Relaxed structures from a DFT study of gaseous SiCl2(AsH3); name: (arsine)dichlorosilicon

They can include metastable forms and fragments. An ion may have rearranged or come apart. Learned potentials proposed many of the starting structures.

The neutral form of SiCl2(AsH3) (1 As, 2 Cl, 3 H and 1 Si atoms, singlet), relaxed in ωB97X-D3(BJ):
7
pbc="F F F"
Si 0.577 -1.101 -1.372
Cl 2.132 -1.347 0.067
Cl -0.951 -2.282 -0.467
As -0.266 0.814 0.104
H -0.4 0.422 1.544
H 0.532 2.08 0.252
H -1.625 1.415 -0.129

The cation of SiCl2(AsH3) (1 As, 2 Cl, 3 H and 1 Si atoms, charge +1, doublet), relaxed in ωB97X-D3(BJ):
7
pbc="F F F"
Si 0.216 -1.244 0.855
Cl 0.104 -0.345 2.644
Cl 2.077 -1.66 0.235
As -0.47 0.498 -0.656
H -1.855 0.981 -0.386
H 0.398 1.712 -0.611
H -0.471 0.057 -2.08

The anion of SiCl2(AsH3) (1 As, 2 Cl, 3 H and 1 Si atoms, charge -1, doublet), relaxed in ωB97X-D3(BJ):
7
pbc="F F F"
Si -0.05 -1.924 -0.801
Cl 0.972 -2.142 1.134
Cl -2.109 -1.847 -0.041
As -0.033 1.326 -0.593
H 1.46 1.098 -0.472
H 0.11 2.755 0.014
H -0.35 0.734 0.759

The neutral form of SiCl(AsH3) (1 As, 1 Cl, 3 H and 1 Si atoms, doublet), relaxed in ωB97X-D3(BJ):
6
pbc="F F F"
Si 0.138 -1.471 -1.43
Cl -1.398 -0.16 -2.159
As 0.298 0.059 0.488
H 0.627 1.5 0.201
H 1.282 -0.206 1.594
H -0.946 0.277 1.306

The cation of SiCl(AsH3) (1 As, 1 Cl, 3 H and 1 Si atoms, charge +1, singlet), relaxed in ωB97X-D3(BJ):
6
pbc="F F F"
Si -0.061 -1.358 -1.535
Cl -1.471 -0.056 -2.168
As 0.339 0.065 0.553
H 0.707 1.476 0.224
H 1.379 -0.352 1.542
H -0.893 0.225 1.384

The anion of SiCl(AsH3) (1 As, 1 Cl, 3 H and 1 Si atoms, charge -1, singlet), relaxed in ωB97X-D3(BJ):
6
pbc="F F F"
Si -0.218 0.853 1.02
Cl -0.796 -0.894 2.265
As -0.686 -0.25 -1.089
H 1.27 0.517 1.039
H -0.132 0.878 -1.956
H 0.562 -1.104 -1.28
